Relaxed structures from a DFT study of these cases:
- Pt in place of one Mo atom in the top plane of the Mo(110) surface
- Pt in place of one Mo atom 2.1 Å below the Mo(110) surface
- Pt in place of one Mo atom 4.4 Å below the Mo(110) surface

They can include metastable forms, forms that only their symmetry keeps from distorting, and reference structures, such as a clean host or a free molecule. Many lattices were held, and may come from another functional. Learned potentials proposed many of the starting structures, and made any amorphous part.

A slab (47 Mo and 1 Pt atoms), relaxed in rev-vdW-DF2 with the first 16 atoms held:
48
Lattice="7.7127 0 0 -2.5709 7.2716 0 0 0 24.6" pbc="T T F"
Mo 0 0 5.5
Mo 2.571 0.909 5.5
Mo 5.142 1.818 5.5
Mo 0 2.727 5.5
Mo 2.571 3.636 5.5
Mo 5.142 4.545 5.5
Mo 0 5.454 5.5
Mo 2.571 6.363 5.5
Mo 3.856 0 7.727
Mo 6.427 0.909 7.727
Mo 1.286 1.818 7.727
Mo 3.856 2.727 7.727
Mo -1.286 3.636 7.727
Mo 1.286 4.545 7.727
Mo 3.856 5.454 7.727
Mo -1.286 6.363 7.727
Mo 0.001 0.002 9.956
Mo 2.57 0.91 9.953
Mo 5.142 1.818 9.96
Mo 0.001 2.726 9.953
Mo 2.57 3.634 9.956
Mo 5.14 4.546 9.962
Mo 0 5.454 9.96
Mo 2.573 6.361 9.962
Mo 3.849 0.005 12.177
Mo 6.43 0.908 12.187
Mo 1.286 1.818 12.197
Mo 3.854 2.727 12.187
Mo -1.278 3.631 12.177
Mo 1.287 4.543 12.187
Mo 3.856 5.454 12.187
Mo -1.286 6.364 12.187
Mo 2.564 0.913 14.429
Mo 5.142 1.818 14.442
Mo 0.007 2.722 14.428
Mo 5.178 4.519 14.374
Mo 0 5.453 14.442
Mo 2.535 6.388 14.374
Mo 2.585 3.656 14.456
Mo 5.128 7.252 14.456
Pt 3.856 5.454 16.544
Mo 6.446 0.991 16.564
Mo 1.285 1.818 16.579
Mo 3.837 2.645 16.564
Mo 6.406 3.651 16.558
Mo 1.214 4.5 16.564
Mo -1.215 6.408 16.564
Mo 1.306 7.257 16.557

A slab (47 Mo and 1 Pt atoms), relaxed in rev-vdW-DF2 with the first 16 atoms held:
48
Lattice="7.7127 0 0 -2.5709 7.2716 0 0 0 24.6" pbc="T T F"
Mo 0 0 5.5
Mo 2.571 0.909 5.5
Mo 5.142 1.818 5.5
Mo 0 2.727 5.5
Mo 2.571 3.636 5.5
Mo 5.142 4.545 5.5
Mo 0 5.454 5.5
Mo 2.571 6.363 5.5
Mo 3.856 0 7.727
Mo 6.427 0.909 7.727
Mo 1.286 1.818 7.727
Mo 3.856 2.727 7.727
Mo -1.286 3.636 7.727
Mo 1.286 4.545 7.727
Mo 3.856 5.454 7.727
Mo -1.286 6.363 7.727
Mo -0.01 2.734 9.941
Mo 2.581 6.356 9.94
Mo 0 0.001 9.958
Mo 2.571 0.909 9.955
Mo 5.142 1.817 9.958
Mo 2.57 3.635 9.958
Mo 5.142 4.545 9.982
Mo 0.001 5.454 9.958
Mo 1.259 1.836 12.145
Mo 1.312 7.253 12.144
Mo 6.427 0.909 12.179
Mo 3.84 2.704 12.213
Mo 6.424 3.638 12.185
Mo 1.285 4.545 12.179
Mo 3.86 5.451 12.185
Mo -1.269 6.385 12.213
Pt 2.572 0.91 14.385
Mo 5.181 1.841 14.447
Mo 0.065 2.681 14.429
Mo 2.58 3.68 14.447
Mo 5.142 4.545 14.413
Mo -0.009 5.41 14.446
Mo 2.507 6.408 14.429
Mo 5.104 7.249 14.446
Mo 3.823 2.678 16.474
Mo -1.251 6.411 16.475
Mo 6.427 0.909 16.566
Mo 6.416 3.644 16.565
Mo 1.286 4.545 16.566
Mo 3.869 5.446 16.565
Mo 1.206 1.874 16.65
Mo 1.365 7.215 16.651

A slab (47 Mo and 1 Pt atoms), relaxed in rev-vdW-DF2 with the first 16 atoms held:
48
Lattice="7.7127 0 0 -2.5709 7.2716 0 0 0 24.6" pbc="T T F"
Mo 0 0 5.5
Mo 2.571 0.909 5.5
Mo 5.142 1.818 5.5
Mo 0 2.727 5.5
Mo 2.571 3.636 5.5
Mo 5.142 4.545 5.5
Mo 0 5.454 5.5
Mo 2.571 6.363 5.5
Mo 3.856 0 7.727
Mo 6.427 0.909 7.727
Mo 1.286 1.818 7.727
Mo 3.856 2.727 7.727
Mo -1.286 3.636 7.727
Mo 1.286 4.545 7.727
Mo 3.856 5.454 7.727
Mo -1.286 6.363 7.727
Mo 2.538 0.932 9.917
Mo 2.604 6.34 9.917
Mo 0 0 9.956
Mo 5.124 1.792 9.99
Mo -0.005 2.73 9.957
Mo 2.571 3.636 9.956
Mo 5.147 4.541 9.957
Mo 0.019 5.48 9.99
Pt 3.856 0 12.165
Mo 6.477 0.935 12.189
Mo 1.334 1.783 12.182
Mo 3.864 2.783 12.189
Mo -1.285 3.636 12.176
Mo 1.278 4.489 12.189
Mo 3.808 5.488 12.182
Mo -1.336 6.337 12.189
Mo 0 0 14.431
Mo 5.125 1.794 14.385
Mo 0 2.727 14.431
Mo 2.572 3.636 14.431
Mo 5.143 4.544 14.431
Mo 0.017 5.477 14.384
Mo 2.548 0.926 14.472
Mo 2.595 6.346 14.471
Mo 6.425 0.905 16.544
Mo 3.852 2.726 16.544
Mo -1.286 3.637 16.514
Mo 1.288 4.548 16.543
Mo -1.285 6.367 16.544
Mo 3.856 0.001 16.56
Mo 1.282 1.821 16.584
Mo 3.859 5.452 16.585
